Relaxed structures from a DFT study of these cases:
- a 2-atom Ag cluster on TiN(111), with a full layer of O in the places of the next N
- a single Ag adatom on TiN(111), with a full layer of O in the places of the next N
- a 3-atom Ag cluster on TiN(111), with a full layer of O in the places of the next N
- a 4-atom Ag cluster on TiN(111), with a full layer of O in the places of the next N
- a 5-atom Ag cluster on TiN(111), with a full layer of O in the places of the next N
- a 6-atom Ag cluster on TiN(111), with a full layer of O in the places of the next N

They can include metastable forms and reference structures, such as a clean host or a free molecule. Learned potentials proposed many of the starting structures, and made any amorphous part.

A slab (Ag5N36O24Ti48), relaxed in RPBE with the first 48 atoms held:
113
Lattice="10.3475 0 0 -5.1737 8.9612 0 0 0 27.7" pbc="T T F"
O 1.725 0 2
O 6.898 0 2
O -0.862 1.494 2
O 4.311 1.494 2
O 1.725 2.987 2
O 6.898 2.987 2
O -0.862 4.481 2
O 4.311 4.481 2
O -3.449 5.974 2
O 1.725 5.974 2
O -0.862 7.468 2
O 4.311 7.468 2
Ti 3.449 0 2.95
Ti 8.623 0 2.95
Ti 0.862 1.494 2.95
Ti 6.036 1.494 2.95
Ti -1.725 2.987 2.95
Ti 3.449 2.987 2.95
Ti 0.862 4.481 2.95
Ti 6.036 4.481 2.95
Ti -1.725 5.974 2.95
Ti 3.449 5.974 2.95
Ti -4.312 7.468 2.95
Ti 0.862 7.468 2.95
N 0 0 4.17
N 5.174 0 4.17
N 2.587 1.494 4.17
N 7.761 1.494 4.17
N 0 2.987 4.17
N 5.174 2.987 4.17
N -2.587 4.481 4.17
N 2.587 4.481 4.17
N 0 5.974 4.17
N 5.174 5.974 4.17
N -2.587 7.468 4.17
N 2.587 7.468 4.17
Ti 1.725 0 5.389
Ti 6.898 0 5.389
Ti -0.862 1.494 5.389
Ti 4.311 1.494 5.389
Ti 1.725 2.987 5.389
Ti 6.898 2.987 5.389
Ti -0.862 4.481 5.389
Ti 4.311 4.481 5.389
Ti -3.449 5.974 5.389
Ti 1.725 5.974 5.389
Ti -0.862 7.468 5.389
Ti 4.311 7.468 5.389
N 3.447 0 6.644
N 8.62 0 6.641
N 0.86 1.492 6.64
N 6.037 1.495 6.644
N -1.724 2.989 6.642
N 3.45 2.986 6.64
N 0.863 4.48 6.637
N 6.038 4.482 6.64
N -1.723 5.976 6.641
N 3.449 5.973 6.636
N 0.863 7.467 6.642
N 6.034 7.468 6.641
Ti 5.174 0.001 7.866
Ti 10.343 0.002 7.881
Ti 2.582 1.495 7.877
Ti 7.767 1.497 7.879
Ti 0.003 2.988 7.869
Ti 5.176 2.991 7.877
Ti -2.587 4.485 7.881
Ti 2.585 4.483 7.873
Ti 0.004 5.969 7.878
Ti 5.171 5.972 7.869
Ti -2.593 7.464 7.879
Ti 2.589 7.462 7.877
N 6.898 0.002 9.137
N -0.863 1.494 9.137
N 4.314 1.489 9.136
N 1.726 2.985 9.128
N 6.896 2.981 9.133
N -0.867 4.483 9.132
N 4.313 4.478 9.128
N -3.449 5.975 9.137
N 1.719 5.983 9.122
N -0.864 7.469 9.137
N 4.313 7.473 9.131
N -3.443 8.96 9.133
Ti 0.875 4.489 10.334
Ti 3.437 5.969 10.33
Ti 3.442 0.008 10.412
Ti 0.856 1.48 10.365
Ti 6.033 1.504 10.414
Ti 3.442 2.998 10.38
Ti 8.62 2.988 10.364
Ti 6.051 4.48 10.366
Ti -1.718 5.973 10.408
Ti -4.311 7.47 10.367
Ti 0.866 7.461 10.392
Ti 3.446 8.955 10.407
O 5.172 0.003 11.361
O 10.343 0.001 11.369
O 2.587 1.496 11.366
O 7.76 1.492 11.366
O 0.013 2.992 11.426
O 5.172 2.989 11.367
O -2.586 4.486 11.369
O 2.59 4.476 11.374
O -0.002 5.975 11.365
O 5.162 5.965 11.425
O -2.585 7.467 11.366
O 2.587 7.47 11.365
Ag 0.496 3.271 13.666
Ag 4.615 5.67 13.656
Ag 2.561 4.468 15.198
Ag 0.401 3.205 16.318
Ag 4.731 5.725 16.309

A slab (Ag5N36O24Ti48), relaxed in PBEsol with the first 48 atoms held:
113
Lattice="10.3475 0 0 -5.1737 8.9612 0 0 0 27.7" pbc="T T F"
O 1.725 0 2
O 6.898 0 2
O -0.862 1.494 2
O 4.311 1.494 2
O 1.725 2.987 2
O 6.898 2.987 2
O -0.862 4.481 2
O 4.311 4.481 2
O -3.449 5.974 2
O 1.725 5.974 2
O -0.862 7.468 2
O 4.311 7.468 2
Ti 3.449 0 2.95
Ti 8.623 0 2.95
Ti 0.862 1.494 2.95
Ti 6.036 1.494 2.95
Ti -1.725 2.987 2.95
Ti 3.449 2.987 2.95
Ti 0.862 4.481 2.95
Ti 6.036 4.481 2.95
Ti -1.725 5.974 2.95
Ti 3.449 5.974 2.95
Ti -4.312 7.468 2.95
Ti 0.862 7.468 2.95
N 0 0 4.17
N 5.174 0 4.17
N 2.587 1.494 4.17
N 7.761 1.494 4.17
N 0 2.987 4.17
N 5.174 2.987 4.17
N -2.587 4.481 4.17
N 2.587 4.481 4.17
N 0 5.974 4.17
N 5.174 5.974 4.17
N -2.587 7.468 4.17
N 2.587 7.468 4.17
Ti 1.725 0 5.389
Ti 6.898 0 5.389
Ti -0.862 1.494 5.389
Ti 4.311 1.494 5.389
Ti 1.725 2.987 5.389
Ti 6.898 2.987 5.389
Ti -0.862 4.481 5.389
Ti 4.311 4.481 5.389
Ti -3.449 5.974 5.389
Ti 1.725 5.974 5.389
Ti -0.862 7.468 5.389
Ti 4.311 7.468 5.389
N 8.622 -0.001 6.597
N 0.857 1.493 6.595
N 6.041 1.492 6.594
N -1.727 2.99 6.594
N 3.449 2.987 6.59
N 0.859 4.481 6.597
N 6.039 4.485 6.595
N -1.724 5.974 6.597
N 3.451 5.977 6.597
N -4.313 7.471 6.594
N 0.866 7.461 6.595
N -1.725 8.956 6.594
Ti 2.588 1.494 7.782
Ti 7.771 1.499 7.806
Ti -0.008 2.986 7.801
Ti 5.173 2.987 7.782
Ti -2.582 4.482 7.812
Ti 2.587 4.48 7.79
Ti 0 5.974 7.811
Ti 5.18 5.981 7.801
Ti -2.597 7.463 7.807
Ti 2.587 7.468 7.81
Ti 0.004 8.954 7.785
Ti 5.171 8.958 7.811
N 4.313 1.491 8.998
N 9.475 1.494 9.035
N 1.721 2.993 9.012
N 6.907 2.986 9.017
N -0.862 4.482 9.039
N 4.309 4.487 9.012
N -3.445 5.984 9.035
N 1.724 5.976 9.031
N -0.858 7.461 9.028
N 4.311 7.469 9.039
N -3.452 8.953 9.017
N 1.729 8.954 9.028
Ti 0.851 1.481 10.194
Ti 6.039 1.486 10.2
Ti 3.446 2.994 10.231
Ti 0.859 4.491 10.245
Ti 6.053 4.485 10.196
Ti 3.443 5.982 10.243
Ti -1.717 8.956 10.201
Ti 8.632 0.006 10.268
Ti -1.712 2.992 10.265
Ti -1.733 5.97 10.266
Ti 0.86 7.474 10.28
Ti 6.026 7.459 10.264
O 2.602 1.505 11.149
O 5.157 2.98 11.149
O 0.006 0.004 11.213
O 5.173 0.001 11.192
O 2.598 4.462 11.203
O 7.754 4.477 11.213
O 0.005 5.98 11.205
O 2.58 7.467 11.205
O 7.735 1.511 11.259
O 0.028 2.982 11.258
O 5.165 5.948 11.258
O -2.589 7.5 11.26
Ag 1.279 2.289 13.343
Ag 5.119 4.511 13.346
Ag 2.564 0.002 13.38
Ag 6.46 2.257 13.384
Ag 3.862 2.252 14.157

A slab (Ag5N36O24Ti48), relaxed in RPBE with the first 48 atoms held:
113
Lattice="10.3475 0 0 -5.1737 8.9612 0 0 0 27.7" pbc="T T F"
O 1.725 0 2
O 6.898 0 2
O -0.862 1.494 2
O 4.311 1.494 2
O 1.725 2.987 2
O 6.898 2.987 2
O -0.862 4.481 2
O 4.311 4.481 2
O -3.449 5.974 2
O 1.725 5.974 2
O -0.862 7.468 2
O 4.311 7.468 2
Ti 3.449 0 2.95
Ti 8.623 0 2.95
Ti 0.862 1.494 2.95
Ti 6.036 1.494 2.95
Ti -1.725 2.987 2.95
Ti 3.449 2.987 2.95
Ti 0.862 4.481 2.95
Ti 6.036 4.481 2.95
Ti -1.725 5.974 2.95
Ti 3.449 5.974 2.95
Ti -4.312 7.468 2.95
Ti 0.862 7.468 2.95
N 0 0 4.17
N 5.174 0 4.17
N 2.587 1.494 4.17
N 7.761 1.494 4.17
N 0 2.987 4.17
N 5.174 2.987 4.17
N -2.587 4.481 4.17
N 2.587 4.481 4.17
N 0 5.974 4.17
N 5.174 5.974 4.17
N -2.587 7.468 4.17
N 2.587 7.468 4.17
Ti 1.725 0 5.389
Ti 6.898 0 5.389
Ti -0.862 1.494 5.389
Ti 4.311 1.494 5.389
Ti 1.725 2.987 5.389
Ti 6.898 2.987 5.389
Ti -0.862 4.481 5.389
Ti 4.311 4.481 5.389
Ti -3.449 5.974 5.389
Ti 1.725 5.974 5.389
Ti -0.862 7.468 5.389
Ti 4.311 7.468 5.389
N 3.45 0 6.64
N 8.624 0.001 6.641
N 0.864 1.494 6.64
N 6.038 1.494 6.64
N -1.722 2.989 6.641
N 3.448 2.985 6.639
N 0.862 4.482 6.643
N 6.034 4.48 6.641
N -1.726 5.976 6.642
N 3.446 5.973 6.641
N 0.861 7.47 6.642
N 6.034 7.466 6.64
Ti 0.004 0.001 7.87
Ti 5.173 0.007 7.881
Ti 2.587 1.494 7.88
Ti 7.764 1.497 7.877
Ti 0.004 2.983 7.879
Ti 5.17 2.984 7.87
Ti 2.589 4.474 7.878
Ti 7.758 4.48 7.871
Ti -0.002 5.978 7.868
Ti 5.17 5.973 7.877
Ti -2.593 7.472 7.881
Ti 2.587 7.47 7.871
N 4.312 1.494 9.134
N 9.481 1.496 9.131
N 1.722 2.992 9.131
N 6.901 2.987 9.132
N -0.862 4.482 9.136
N 4.312 4.486 9.131
N -3.444 5.975 9.131
N 1.723 5.975 9.136
N -0.859 7.464 9.136
N 4.31 7.466 9.132
N -3.45 8.96 9.134
N 1.721 8.957 9.131
Ti 0.863 1.494 10.34
Ti 3.448 2.987 10.342
Ti 8.616 0.002 10.358
Ti 6.039 1.49 10.368
Ti -1.723 2.985 10.41
Ti 0.867 4.474 10.397
Ti 6.039 4.488 10.359
Ti -1.728 5.979 10.4
Ti 3.45 5.971 10.405
Ti -4.309 7.463 10.372
Ti 0.86 7.473 10.407
Ti -1.724 8.96 10.37
O 5.175 0.003 11.365
O 2.587 1.493 11.425
O 7.764 1.499 11.367
O -0.003 2.99 11.365
O 5.184 2.994 11.41
O -2.586 4.478 11.364
O 2.586 4.485 11.365
O 0 5.975 11.36
O 5.168 5.974 11.367
O -2.591 7.469 11.365
O 2.587 7.466 11.364
O 5.163 8.955 11.41
Ag 0.09 0.157 13.804
Ag 2.539 1.575 13.834
Ag 4.993 2.985 13.804
Ag 1.139 0.978 16.133
Ag 3.759 2.486 16.133

A slab (Ag5N36O24Ti48), relaxed in PBEsol with the first 48 atoms held:
113
Lattice="10.3475 0 0 -5.1737 8.9612 0 0 0 27.7" pbc="T T F"
O 1.725 0 2
O 6.898 0 2
O -0.862 1.494 2
O 4.311 1.494 2
O 1.725 2.987 2
O 6.898 2.987 2
O -0.862 4.481 2
O 4.311 4.481 2
O -3.449 5.974 2
O 1.725 5.974 2
O -0.862 7.468 2
O 4.311 7.468 2
Ti 3.449 0 2.95
Ti 8.623 0 2.95
Ti 0.862 1.494 2.95
Ti 6.036 1.494 2.95
Ti -1.725 2.987 2.95
Ti 3.449 2.987 2.95
Ti 0.862 4.481 2.95
Ti 6.036 4.481 2.95
Ti -1.725 5.974 2.95
Ti 3.449 5.974 2.95
Ti -4.312 7.468 2.95
Ti 0.862 7.468 2.95
N 0 0 4.17
N 5.174 0 4.17
N 2.587 1.494 4.17
N 7.761 1.494 4.17
N 0 2.987 4.17
N 5.174 2.987 4.17
N -2.587 4.481 4.17
N 2.587 4.481 4.17
N 0 5.974 4.17
N 5.174 5.974 4.17
N -2.587 7.468 4.17
N 2.587 7.468 4.17
Ti 1.725 0 5.389
Ti 6.898 0 5.389
Ti -0.862 1.494 5.389
Ti 4.311 1.494 5.389
Ti 1.725 2.987 5.389
Ti 6.898 2.987 5.389
Ti -0.862 4.481 5.389
Ti 4.311 4.481 5.389
Ti -3.449 5.974 5.389
Ti 1.725 5.974 5.389
Ti -0.862 7.468 5.389
Ti 4.311 7.468 5.389
N 3.449 0 6.594
N 8.624 0.001 6.595
N 0.865 1.493 6.593
N 6.038 1.494 6.594
N -1.722 2.989 6.594
N 3.449 2.985 6.593
N 0.862 4.481 6.596
N 6.034 4.48 6.595
N -1.727 5.977 6.596
N 3.447 5.972 6.595
N 0.861 7.471 6.596
N 6.035 7.466 6.594
Ti 0.004 0 7.793
Ti 5.174 0.007 7.805
Ti 2.587 1.494 7.805
Ti 7.765 1.497 7.799
Ti 0.005 2.983 7.801
Ti 5.171 2.984 7.793
Ti 2.588 4.474 7.8
Ti 7.759 4.48 7.794
Ti -0.001 5.978 7.79
Ti 5.17 5.973 7.8
Ti -2.594 7.471 7.804
Ti 2.587 7.469 7.793
N 4.314 1.493 9.027
N 9.48 1.496 9.022
N 1.721 2.994 9.021
N 6.902 2.987 9.025
N -0.862 4.481 9.028
N 4.313 4.486 9.022
N -3.443 5.976 9.022
N 1.724 5.975 9.028
N -0.859 7.463 9.027
N 4.311 7.465 9.025
N -3.45 8.958 9.027
N 1.72 8.957 9.022
Ti 0.86 1.497 10.194
Ti 6.041 1.488 10.236
Ti 3.448 2.992 10.196
Ti 6.044 4.493 10.221
Ti -4.307 7.46 10.24
Ti -1.721 8.955 10.235
Ti 3.435 8.96 10.219
Ti -1.723 2.986 10.274
Ti 0.866 4.474 10.261
Ti -1.726 5.979 10.262
Ti 3.45 5.972 10.269
Ti 0.859 7.471 10.27
O 5.176 0.002 11.196
O 2.588 1.492 11.247
O 7.768 1.498 11.198
O -0.004 2.99 11.198
O 5.191 2.998 11.239
O -2.583 4.479 11.193
O 2.586 4.485 11.198
O 0.001 5.975 11.19
O 5.167 5.971 11.198
O -2.591 7.468 11.196
O 2.585 7.464 11.192
O 5.156 8.952 11.239
Ag 0.073 0.452 13.409
Ag 2.424 1.773 13.431
Ag 4.747 3.143 13.41
Ag 1.01 1.408 15.638
Ag 3.451 2.809 15.639

A slab (Ag6N36O24Ti48), relaxed in r2SCAN+rVV10 with the first 48 atoms held:
114
Lattice="10.3475 0 0 -5.1737 8.9612 0 0 0 27.7" pbc="T T F"
O 1.725 0 2
O 6.898 0 2
O -0.862 1.494 2
O 4.311 1.494 2
O 1.725 2.987 2
O 6.898 2.987 2
O -0.862 4.481 2
O 4.311 4.481 2
O -3.449 5.974 2
O 1.725 5.974 2
O -0.862 7.468 2
O 4.311 7.468 2
Ti 3.449 0 2.95
Ti 8.623 0 2.95
Ti 0.862 1.494 2.95
Ti 6.036 1.494 2.95
Ti -1.725 2.987 2.95
Ti 3.449 2.987 2.95
Ti 0.862 4.481 2.95
Ti 6.036 4.481 2.95
Ti -1.725 5.974 2.95
Ti 3.449 5.974 2.95
Ti -4.312 7.468 2.95
Ti 0.862 7.468 2.95
N 0 0 4.17
N 5.174 0 4.17
N 2.587 1.494 4.17
N 7.761 1.494 4.17
N 0 2.987 4.17
N 5.174 2.987 4.17
N -2.587 4.481 4.17
N 2.587 4.481 4.17
N 0 5.974 4.17
N 5.174 5.974 4.17
N -2.587 7.468 4.17
N 2.587 7.468 4.17
Ti 1.725 0 5.389
Ti 6.898 0 5.389
Ti -0.862 1.494 5.389
Ti 4.311 1.494 5.389
Ti 1.725 2.987 5.389
Ti 6.898 2.987 5.389
Ti -0.862 4.481 5.389
Ti 4.311 4.481 5.389
Ti -3.449 5.974 5.389
Ti 1.725 5.974 5.389
Ti -0.862 7.468 5.389
Ti 4.311 7.468 5.389
N 3.445 0 6.605
N 8.628 0 6.611
N 0.86 1.494 6.614
N 6.041 1.494 6.604
N -1.72 2.988 6.612
N 3.445 2.989 6.607
N 0.859 4.479 6.612
N 6.037 4.482 6.608
N -1.725 5.973 6.612
N 3.45 5.974 6.612
N 0.863 7.466 6.607
N 6.033 7.468 6.612
Ti 5.169 0.003 7.81
Ti 2.589 1.494 7.824
Ti 7.767 1.493 7.822
Ti 0.002 2.989 7.849
Ti 5.17 2.986 7.813
Ti 2.581 4.479 7.825
Ti 7.76 4.478 7.832
Ti 0.003 5.976 7.829
Ti 5.178 5.972 7.831
Ti -2.59 7.471 7.822
Ti 2.586 7.47 7.826
Ti -5.171 8.96 7.849
N 4.305 1.495 9.03
N -0.861 7.461 9.047
N 1.735 8.955 9.046
N 9.479 1.494 9.082
N 1.715 2.989 9.07
N 6.908 2.996 9.052
N -0.858 4.476 9.073
N 4.316 4.487 9.052
N -3.454 5.98 9.069
N 1.722 5.966 9.064
N 4.317 7.472 9.071
N -3.459 8.959 9.069
Ti 3.442 0 10.212
Ti 6.031 1.501 10.186
Ti 3.446 2.987 10.218
Ti 8.633 0.004 10.311
Ti 0.86 1.494 10.303
Ti -1.718 2.978 10.317
Ti 0.853 4.491 10.32
Ti 6.039 4.473 10.296
Ti -1.731 5.948 10.268
Ti 3.444 6.002 10.265
Ti 0.873 7.469 10.266
Ti 6.036 7.457 10.324
O 5.184 0.005 11.239
O 5.179 2.977 11.244
O 2.611 1.491 11.309
O 7.718 1.482 11.317
O 0.003 2.991 11.265
O 2.604 4.491 11.284
O 7.75 4.475 11.253
O 5.163 5.948 11.274
O -0.012 6.007 11.277
O -2.557 7.464 11.289
O 2.575 7.475 11.253
O -5.17 8.956 11.263
Ag 6.202 1.228 13.187
Ag 3.852 4.275 13.217
Ag -1.113 7.716 13.169
Ag 3.459 1.519 13.415
Ag 5.066 2.924 15.103
Ag 4.893 0.076 15.28

A slab (Ag6N36O24Ti48), relaxed in r2SCAN+rVV10 with the first 48 atoms held:
114
Lattice="10.3475 0 0 -5.1737 8.9612 0 0 0 27.7" pbc="T T F"
O 1.725 0 2
O 6.898 0 2
O -0.862 1.494 2
O 4.311 1.494 2
O 1.725 2.987 2
O 6.898 2.987 2
O -0.862 4.481 2
O 4.311 4.481 2
O -3.449 5.974 2
O 1.725 5.974 2
O -0.862 7.468 2
O 4.311 7.468 2
Ti 3.449 0 2.95
Ti 8.623 0 2.95
Ti 0.862 1.494 2.95
Ti 6.036 1.494 2.95
Ti -1.725 2.987 2.95
Ti 3.449 2.987 2.95
Ti 0.862 4.481 2.95
Ti 6.036 4.481 2.95
Ti -1.725 5.974 2.95
Ti 3.449 5.974 2.95
Ti -4.312 7.468 2.95
Ti 0.862 7.468 2.95
N 0 0 4.17
N 5.174 0 4.17
N 2.587 1.494 4.17
N 7.761 1.494 4.17
N 0 2.987 4.17
N 5.174 2.987 4.17
N -2.587 4.481 4.17
N 2.587 4.481 4.17
N 0 5.974 4.17
N 5.174 5.974 4.17
N -2.587 7.468 4.17
N 2.587 7.468 4.17
Ti 1.725 0 5.389
Ti 6.898 0 5.389
Ti -0.862 1.494 5.389
Ti 4.311 1.494 5.389
Ti 1.725 2.987 5.389
Ti 6.898 2.987 5.389
Ti -0.862 4.481 5.389
Ti 4.311 4.481 5.389
Ti -3.449 5.974 5.389
Ti 1.725 5.974 5.389
Ti -0.862 7.468 5.389
Ti 4.311 7.468 5.389
N 3.449 0.002 6.607
N 8.619 0.001 6.613
N 0.862 1.496 6.611
N 6.037 1.495 6.612
N -1.722 2.985 6.609
N 3.445 2.99 6.612
N 0.867 4.481 6.613
N 6.032 4.478 6.608
N -1.72 5.973 6.603
N 3.446 5.974 6.615
N 0.867 7.469 6.61
N 6.031 7.467 6.604
Ti 5.172 0.002 7.824
Ti 2.589 1.494 7.828
Ti 7.762 1.497 7.832
Ti 0.001 2.991 7.835
Ti 5.165 2.986 7.831
Ti -2.588 4.481 7.813
Ti 0.004 5.978 7.823
Ti 5.174 5.973 7.823
Ti -2.592 7.463 7.807
Ti 2.587 7.468 7.846
Ti 5.173 8.959 7.819
Ti 2.59 4.48 7.853
N 1.723 0.008 9.042
N 6.892 5.974 9.031
N -0.85 7.468 9.041
N 4.312 1.505 9.064
N 9.48 1.489 9.069
N 1.729 2.991 9.076
N 6.903 2.981 9.056
N -0.854 4.471 9.057
N 4.301 4.481 9.073
N 1.72 5.973 9.082
N 4.301 7.47 9.067
N 1.73 8.96 9.071
Ti 3.469 0 10.228
Ti 6.032 4.48 10.218
Ti -1.731 5.959 10.197
Ti 6.026 7.478 10.216
Ti 8.631 0.009 10.326
Ti 0.853 1.514 10.273
Ti 6.031 1.464 10.278
Ti -1.725 2.995 10.309
Ti 3.439 2.979 10.317
Ti 0.868 4.488 10.315
Ti 3.447 5.97 10.31
Ti 0.877 7.466 10.302
O -2.583 4.49 11.242
O -2.583 7.46 11.225
O 2.572 1.452 11.297
O 7.753 1.514 11.268
O -0.009 2.99 11.254
O 5.189 2.976 11.292
O 2.59 4.48 11.269
O -0.042 5.999 11.321
O 5.202 5.989 11.307
O 2.59 7.474 11.261
O -0.015 8.949 11.255
O -5.143 8.959 11.275
Ag -1.379 6.56 13.221
Ag -3.195 8.927 13.166
Ag 6.304 3.354 13.258
Ag 6.202 6.136 13.35
Ag -2.584 4.667 14.99
Ag -2.786 7.481 15.331

A slab (Ag6N36O24Ti48), relaxed in r2SCAN+rVV10 with the first 48 atoms held:
114
Lattice="10.3475 0 0 -5.1737 8.9612 0 0 0 27.7" pbc="T T F"
O 1.725 0 2
O 6.898 0 2
O -0.862 1.494 2
O 4.311 1.494 2
O 1.725 2.987 2
O 6.898 2.987 2
O -0.862 4.481 2
O 4.311 4.481 2
O -3.449 5.974 2
O 1.725 5.974 2
O -0.862 7.468 2
O 4.311 7.468 2
Ti 3.449 0 2.95
Ti 8.623 0 2.95
Ti 0.862 1.494 2.95
Ti 6.036 1.494 2.95
Ti -1.725 2.987 2.95
Ti 3.449 2.987 2.95
Ti 0.862 4.481 2.95
Ti 6.036 4.481 2.95
Ti -1.725 5.974 2.95
Ti 3.449 5.974 2.95
Ti -4.312 7.468 2.95
Ti 0.862 7.468 2.95
N 0 0 4.17
N 5.174 0 4.17
N 2.587 1.494 4.17
N 7.761 1.494 4.17
N 0 2.987 4.17
N 5.174 2.987 4.17
N -2.587 4.481 4.17
N 2.587 4.481 4.17
N 0 5.974 4.17
N 5.174 5.974 4.17
N -2.587 7.468 4.17
N 2.587 7.468 4.17
Ti 1.725 0 5.389
Ti 6.898 0 5.389
Ti -0.862 1.494 5.389
Ti 4.311 1.494 5.389
Ti 1.725 2.987 5.389
Ti 6.898 2.987 5.389
Ti -0.862 4.481 5.389
Ti 4.311 4.481 5.389
Ti -3.449 5.974 5.389
Ti 1.725 5.974 5.389
Ti -0.862 7.468 5.389
Ti 4.311 7.468 5.389
N 3.449 0.001 6.613
N 8.623 0.003 6.608
N 0.863 1.494 6.612
N 6.034 1.493 6.611
N -1.721 2.988 6.609
N 3.447 2.982 6.608
N 0.862 4.478 6.611
N 6.036 4.476 6.604
N -1.723 5.975 6.608
N 3.446 5.971 6.603
N -4.311 7.468 6.601
N 0.86 7.471 6.608
Ti 2.586 1.493 7.845
Ti 7.762 1.497 7.822
Ti -0.001 2.984 7.838
Ti 5.166 2.986 7.823
Ti 2.59 4.473 7.822
Ti 7.76 4.479 7.819
Ti 0.003 5.976 7.821
Ti 5.174 5.973 7.81
Ti -2.595 7.465 7.82
Ti 2.585 7.466 7.813
Ti -5.171 8.955 7.817
Ti -0.001 8.96 7.836
N 4.305 4.468 9.043
N -3.439 5.976 9.038
N 4.309 7.479 9.033
N 1.728 0.007 9.067
N -0.859 1.498 9.067
N 4.314 1.492 9.074
N 1.724 2.988 9.074
N 6.905 2.978 9.059
N -0.861 4.473 9.063
N 1.711 5.976 9.055
N -0.86 7.471 9.067
N 1.716 8.959 9.061
Ti 8.606 0.018 10.248
Ti 6.034 4.497 10.205
Ti 3.461 5.981 10.193
Ti -4.308 7.466 10.217
Ti 3.451 0.003 10.306
Ti 0.865 1.498 10.306
Ti 6.029 1.498 10.298
Ti -1.73 2.996 10.326
Ti 3.445 2.974 10.287
Ti 0.864 4.474 10.291
Ti -1.704 5.97 10.26
Ti 0.872 7.468 10.326
O 5.161 5.982 11.225
O 2.598 7.459 11.249
O 2.584 1.487 11.26
O 7.761 1.499 11.252
O -0.007 2.986 11.254
O 5.183 3.003 11.308
O 2.6 4.498 11.311
O 7.75 4.486 11.258
O 0.007 5.978 11.252
O -2.597 7.441 11.299
O 5.158 8.934 11.304
O 0.006 8.954 11.254
Ag 3.155 5.498 13.249
Ag 4.551 7.918 13.23
Ag 5.771 4.058 13.28
Ag -3.232 6.387 13.27
Ag 5.153 5.974 15.059
Ag 2.739 7.362 15.137

A slab (Ag6N36O24Ti48), relaxed in r2SCAN+rVV10 with the first 48 atoms held:
114
Lattice="10.3475 0 0 -5.1737 8.9612 0 0 0 27.7" pbc="T T F"
O 1.725 0 2
O 6.898 0 2
O -0.862 1.494 2
O 4.311 1.494 2
O 1.725 2.987 2
O 6.898 2.987 2
O -0.862 4.481 2
O 4.311 4.481 2
O -3.449 5.974 2
O 1.725 5.974 2
O -0.862 7.468 2
O 4.311 7.468 2
Ti 3.449 0 2.95
Ti 8.623 0 2.95
Ti 0.862 1.494 2.95
Ti 6.036 1.494 2.95
Ti -1.725 2.987 2.95
Ti 3.449 2.987 2.95
Ti 0.862 4.481 2.95
Ti 6.036 4.481 2.95
Ti -1.725 5.974 2.95
Ti 3.449 5.974 2.95
Ti -4.312 7.468 2.95
Ti 0.862 7.468 2.95
N 0 0 4.17
N 5.174 0 4.17
N 2.587 1.494 4.17
N 7.761 1.494 4.17
N 0 2.987 4.17
N 5.174 2.987 4.17
N -2.587 4.481 4.17
N 2.587 4.481 4.17
N 0 5.974 4.17
N 5.174 5.974 4.17
N -2.587 7.468 4.17
N 2.587 7.468 4.17
Ti 1.725 0 5.389
Ti 6.898 0 5.389
Ti -0.862 1.494 5.389
Ti 4.311 1.494 5.389
Ti 1.725 2.987 5.389
Ti 6.898 2.987 5.389
Ti -0.862 4.481 5.389
Ti 4.311 4.481 5.389
Ti -3.449 5.974 5.389
Ti 1.725 5.974 5.389
Ti -0.862 7.468 5.389
Ti 4.311 7.468 5.389
N 3.446 0.002 6.611
N 8.627 0 6.613
N 0.862 1.493 6.614
N 6.035 1.491 6.608
N -1.724 2.985 6.606
N 3.446 2.985 6.613
N 0.865 4.479 6.608
N 6.031 4.479 6.606
N -1.726 5.978 6.603
N 3.45 5.974 6.609
N -4.312 7.472 6.612
N 0.866 7.469 6.609
Ti 0.003 0.002 7.847
Ti 2.583 1.491 7.842
Ti 7.758 1.493 7.827
Ti 0 2.989 7.819
Ti 5.175 2.98 7.825
Ti -2.59 4.484 7.808
Ti 2.586 4.485 7.835
Ti -0.004 5.976 7.812
Ti 5.176 5.977 7.821
Ti -2.586 7.466 7.83
Ti 2.594 7.464 7.827
Ti -0.005 8.96 7.823
N 6.894 2.976 9.041
N -0.855 4.476 9.039
N -3.455 5.986 9.045
N -0.866 7.479 9.048
N 1.722 0.006 9.075
N 6.904 0.007 9.061
N -0.855 1.487 9.068
N 4.313 1.499 9.073
N 1.723 2.982 9.075
N 4.3 4.482 9.059
N 1.733 5.97 9.054
N 4.307 7.466 9.077
Ti 8.612 2.968 10.23
Ti 6.04 4.474 10.197
Ti -1.718 5.974 10.21
Ti 0.863 7.448 10.216
Ti 3.438 0.013 10.278
Ti 0.861 1.503 10.323
Ti 6.032 1.5 10.307
Ti 3.457 2.99 10.317
Ti 0.877 4.486 10.28
Ti 3.457 5.985 10.315
Ti -4.316 7.48 10.282
Ti 3.445 8.959 10.324
O -2.573 4.481 11.233
O -0.016 5.961 11.246
O 10.341 0.005 11.26
O 2.587 1.501 11.259
O 7.757 1.5 11.253
O -0.033 3.03 11.312
O 5.188 3.007 11.266
O 2.586 4.486 11.252
O 5.191 5.954 11.297
O -2.573 7.453 11.316
O 2.57 7.473 11.271
O 0.009 8.957 11.283
Ag -1.095 4.22 13.192
Ag 6.187 4.923 13.188
Ag 0.516 7.828 13.233
Ag -2.068 6.816 13.436
Ag -0.041 6.035 15.064
Ag -2.63 4.869 15.325
